Relaxed structures: CaMgPH

Biaxial strain was applied to CaMgPH in the (11-20) plane. Positive strain is tensile. Indices refer to the conventional cell of the ordered crystal (R-3m). The atoms and the rest of the lattice relaxed, so that the only stress is the imposed one.

CaMgPH (R-3m), relaxed in HSE03:
{"group": "R-3m", "cell": {"a": 4.199, "c": 29.177}, "sites": [["Ca", "3a", 0, 0, 0], ["Ca", "3b", 0, 0, 0.5], ["H", "6c", 0, 0, 0.1834], ["Mg", "6c", 0, 0, 0.2484], ["P", "6c", 0, 0, 0.395]]}

CaMgPH (R-3m), -1% biaxial strain in the (11-20) plane, relaxed in HSE06:
{"group": "C2/m", "cell": {"a": 7.198, "b": 4.221, "c": 9.918, "beta": 104.0}, "sites": [["Ca", "2a", 0, 0, 0], ["Ca", "2d", 0, 0.5, 0.5], ["H", "4i", 0.1829, 0, 0.5484], ["Mg", "4i", 0.2476, 0, 0.7449], ["P", "4i", 0.1061, 0.5, 0.8152]]}

CaMgPH (R-3m), -1% biaxial strain in the (11-20) plane, relaxed in PBEsol:
{"group": "C2/m", "cell": {"a": 7.168, "b": 4.204, "c": 9.759, "beta": 104.17}, "sites": [["Ca", "2a", 0, 0, 0], ["Ca", "2d", 0, 0.5, 0.5], ["H", "4i", 0.181, 0, 0.5433], ["Mg", "4i", 0.2469, 0, 0.7437], ["P", "4i", 0.1064, 0.5, 0.8169]]}

CaMgPH (R-3m), -1% biaxial strain in the (11-20) plane, relaxed in r2SCAN:
{"group": "C2/m", "cell": {"a": 7.196, "b": 4.219, "c": 9.923, "beta": 103.99}, "sites": [["Ca", "2a", 0, 0, 0], ["Ca", "2d", 0, 0.5, 0.5], ["H", "4i", 0.183, 0, 0.5487], ["Mg", "4i", 0.2475, 0, 0.7446], ["P", "4i", 0.106, 0.5, 0.8151]]}

CaMgPH (R-3m), -1% biaxial strain in the (11-20) plane, relaxed in HSE03:
{"group": "C2/m", "cell": {"a": 7.201, "b": 4.223, "c": 9.924, "beta": 104.0}, "sites": [["Ca", "2a", 0, 0, 0], ["Ca", "2d", 0, 0.5, 0.5], ["H", "4i", 0.1829, 0, 0.5485], ["Mg", "4i", 0.2476, 0, 0.7449], ["P", "4i", 0.1061, 0.5, 0.8152]]}

CaMgPH (R-3m), +1% biaxial strain in the (11-20) plane, relaxed in HSE06:
{"group": "C2/m", "cell": {"a": 7.344, "b": 4.175, "c": 10.119, "beta": 104.0}, "sites": [["Ca", "2a", 0, 0, 0], ["Ca", "2d", 0, 0.5, 0.5], ["H", "4i", 0.1836, 0, 0.5517], ["Mg", "4i", 0.249, 0, 0.7458], ["P", "4i", 0.1037, 0.5, 0.8149]]}

CaMgPH (R-3m), +1% biaxial strain in the (11-20) plane, relaxed in PBEsol:
{"group": "C2/m", "cell": {"a": 7.312, "b": 4.157, "c": 9.956, "beta": 104.17}, "sites": [["Ca", "2a", 0, 0, 0], ["Ca", "2d", 0, 0.5, 0.5], ["H", "4i", 0.1822, 0, 0.5468], ["Mg", "4i", 0.2489, 0, 0.7447], ["P", "4i", 0.1044, 0.5, 0.8165]]}

CaMgPH (R-3m), +1% biaxial strain in the (11-20) plane, relaxed in r2SCAN:
{"group": "C2/m", "cell": {"a": 7.341, "b": 4.174, "c": 10.123, "beta": 103.99}, "sites": [["Ca", "2a", 0, 0, 0], ["Ca", "2d", 0, 0.5, 0.5], ["H", "4i", 0.1837, 0, 0.5519], ["Mg", "4i", 0.2489, 0, 0.7455], ["P", "4i", 0.1037, 0.5, 0.8149]]}

CaMgPH (R-3m), +1% biaxial strain in the (11-20) plane, relaxed in HSE03:
{"group": "C2/m", "cell": {"a": 7.346, "b": 4.176, "c": 10.124, "beta": 104.0}, "sites": [["Ca", "2a", 0, 0, 0], ["Ca", "2d", 0, 0.5, 0.5], ["H", "4i", 0.1836, 0, 0.5518], ["Mg", "4i", 0.249, 0, 0.7458], ["P", "4i", 0.1037, 0.5, 0.8149]]}

CaMgPH (R-3m), +2% biaxial strain in the (11-20) plane, relaxed in HSE06:
{"group": "C2/m", "cell": {"a": 7.416, "b": 4.153, "c": 10.219, "beta": 104.0}, "sites": [["Ca", "2a", 0, 0, 0], ["Ca", "2d", 0, 0.5, 0.5], ["H", "4i", 0.1836, 0, 0.5532], ["Mg", "4i", 0.2491, 0, 0.7463], ["P", "4i", 0.1021, 0.5, 0.8147]]}

CaMgPH (R-3m), +2% biaxial strain in the (11-20) plane, relaxed in PBEsol:
{"group": "C2/m", "cell": {"a": 7.385, "b": 4.133, "c": 10.055, "beta": 104.17}, "sites": [["Ca", "2a", 0, 0, 0], ["Ca", "2d", 0, 0.5, 0.5], ["H", "4i", 0.1824, 0, 0.5485], ["Mg", "4i", 0.2494, 0, 0.7451], ["P", "4i", 0.103, 0.5, 0.8162]]}

CaMgPH (R-3m), +2% biaxial strain in the (11-20) plane, relaxed in r2SCAN:
{"group": "C2/m", "cell": {"a": 7.414, "b": 4.152, "c": 10.223, "beta": 103.99}, "sites": [["Ca", "2a", 0, 0, 0], ["Ca", "2d", 0, 0.5, 0.5], ["H", "4i", 0.1837, 0, 0.5534], ["Mg", "4i", 0.2491, 0, 0.746], ["P", "4i", 0.1022, 0.5, 0.8147]]}

CaMgPH (R-3m), +2% biaxial strain in the (11-20) plane, relaxed in HSE03:
{"group": "C2/m", "cell": {"a": 7.419, "b": 4.154, "c": 10.224, "beta": 104.0}, "sites": [["Ca", "2a", 0, 0, 0], ["Ca", "2d", 0, 0.5, 0.5], ["H", "4i", 0.1836, 0, 0.5533], ["Mg", "4i", 0.2491, 0, 0.7462], ["P", "4i", 0.1021, 0.5, 0.8148]]}

CaMgPH (R-3m), +2% biaxial strain in the (11-20) plane, other dimensions held, relaxed in HSE06:
{"group": "C2/m", "cell": {"a": 7.416, "b": 4.198, "c": 10.219, "beta": 104.0}, "sites": [["Ca", "2a", 0, 0, 0], ["Ca", "2d", 0, 0.5, 0.5], ["H", "4i", 0.1838, 0, 0.5534], ["Mg", "4i", 0.249, 0, 0.7466], ["P", "4i", 0.1029, 0.5, 0.8146]]}

CaMgPH (R-3m), +2% biaxial strain in the (11-20) plane, other dimensions held, relaxed in PBEsol:
{"group": "C2/m", "cell": {"a": 7.385, "b": 4.18, "c": 10.055, "beta": 104.17}, "sites": [["Ca", "2a", 0, 0, 0], ["Ca", "2d", 0, 0.5, 0.5], ["H", "4i", 0.1825, 0, 0.5488], ["Mg", "4i", 0.249, 0, 0.7456], ["P", "4i", 0.1038, 0.5, 0.8161]]}

CaMgPH (R-3m), +2% biaxial strain in the (11-20) plane, other dimensions held, relaxed in r2SCAN:
{"group": "C2/m", "cell": {"a": 7.414, "b": 4.196, "c": 10.223, "beta": 103.99}, "sites": [["Ca", "2a", 0, 0, 0], ["Ca", "2d", 0, 0.5, 0.5], ["H", "4i", 0.1839, 0, 0.5536], ["Mg", "4i", 0.249, 0, 0.7463], ["P", "4i", 0.103, 0.5, 0.8146]]}

CaMgPH (R-3m), +2% biaxial strain in the (11-20) plane, other dimensions held, relaxed in HSE03:
{"group": "C2/m", "cell": {"a": 7.419, "b": 4.199, "c": 10.224, "beta": 104.0}, "sites": [["Ca", "2a", 0, 0, 0], ["Ca", "2d", 0, 0.5, 0.5], ["H", "4i", 0.1839, 0, 0.5535], ["Mg", "4i", 0.249, 0, 0.7466], ["P", "4i", 0.1029, 0.5, 0.8146]]}
